Relaxed surfaces of UPtSi (C2/m)

Miller indices refer to the conventional cell with roughly a = 10.1 Å, b = 4.3 Å, c = 6.9 Å, beta = 131.3°. A slab's termination, or an adsorbate's site, needn't be the most stable one. Unless it was free, the lattice is the bulk crystal's, which may come from another functional.

A (001) slab (4 Pt, 4 Si and 4 U atoms, net moment 0.2 μB), relaxed in r2SCAN:
12
Lattice="4.2972 0 0 -2.1486 5.1156 0 0 0 24.0787" pbc="T T F"
U 2.149 4.687 7.785
Si 2.149 1.55 8.219
Pt 0 2.701 8.365
Si 0 4.8 9.868
Pt 2.149 4.126 10.911
U 0 1.881 11.074
U 0 4.728 13.004
Pt 2.149 2.483 13.167
Si 0 1.809 14.211
Pt 0 3.908 15.713
Si 2.149 5.059 15.859
U 2.149 1.922 16.293

A (001) slab with Pt2U2 beyond the crystal's formula (12 Pt, 10 Si and 12 U atoms, net moment 11.8 μB), relaxed in r2SCAN:
34
Lattice="4.2972 0 0 0 10.2312 0 0 0 32.0209" pbc="T T F"
Si 2.149 9.164 8.895
U 2.149 6.09 9.502
Pt 0 8.29 9.546
U 0 0.948 9.725
Pt 2.149 3.213 9.672
U 0 3.616 11.608
Pt 0 6.422 11.599
U 2.149 8.68 11.894
Pt 2.149 1.485 11.964
Si 2.149 5.798 12.667
Si 0 0.763 12.846
Si 2.149 3.688 13.777
Si 0 8.983 14.059
Pt 0 3.027 14.789
U 0 6.022 14.819
Pt 2.149 8.252 14.966
U 2.149 0.882 15.091
U 2.149 3.593 16.93
Pt 2.149 6.454 17.054
Pt 0 1.448 17.232
U 0 8.684 17.202
Si 0 5.724 17.962
Si 2.149 0.788 18.244
Si 0 3.713 19.175
Si 2.149 8.908 19.353
Pt 2.149 2.99 20.057
U 2.149 6.027 20.127
U 0 0.859 20.413
Pt 0 8.284 20.422
Pt 2.149 1.263 22.349
U 0 3.528 22.296
Pt 0 6.417 22.475
U 2.149 8.617 22.519
Si 2.149 5.542 23.126

A (001) slab with Si2 beyond the crystal's formula (4 Pt, 6 Si and 4 U atoms, net moment 0.2 μB), relaxed in r2SCAN:
14
Lattice="4.2972 0 0 -2.1486 5.1156 0 0 0 27.7241" pbc="T T F"
Si 2.149 0.808 8.568
U 2.149 3.668 9.403
Pt 0 1.421 9.854
Si 2.149 0.729 10.959
Si 0 3.487 11.603
Pt 2.149 2.771 12.615
U 0 0.606 13.003
U 0 3.442 14.721
Pt 2.149 1.278 15.109
Si 0 0.562 16.121
Si 2.149 3.32 16.765
Pt 0 2.628 17.87
U 2.149 0.381 18.321
Si 2.149 3.241 19.156

A (001) slab with Pt2U4 beyond the crystal's formula (4 Pt, 2 Si and 6 U atoms), relaxed in r2SCAN:
12
Lattice="4.2972 0 0 -2.1486 5.1156 0 0 0 25.0225" pbc="T T F"
U 2.149 0.612 8.462
Pt 2.149 3.923 8.691
U 0 2.034 8.994
U 0 4.823 10.815
Pt 2.149 2.638 11.183
Si 0 1.804 12.071
Si 2.149 4.595 12.938
Pt 0 3.758 13.828
U 2.149 1.572 14.194
U 2.149 4.362 16.015
Pt 0 2.473 16.319
U 2.149 0.668 16.547
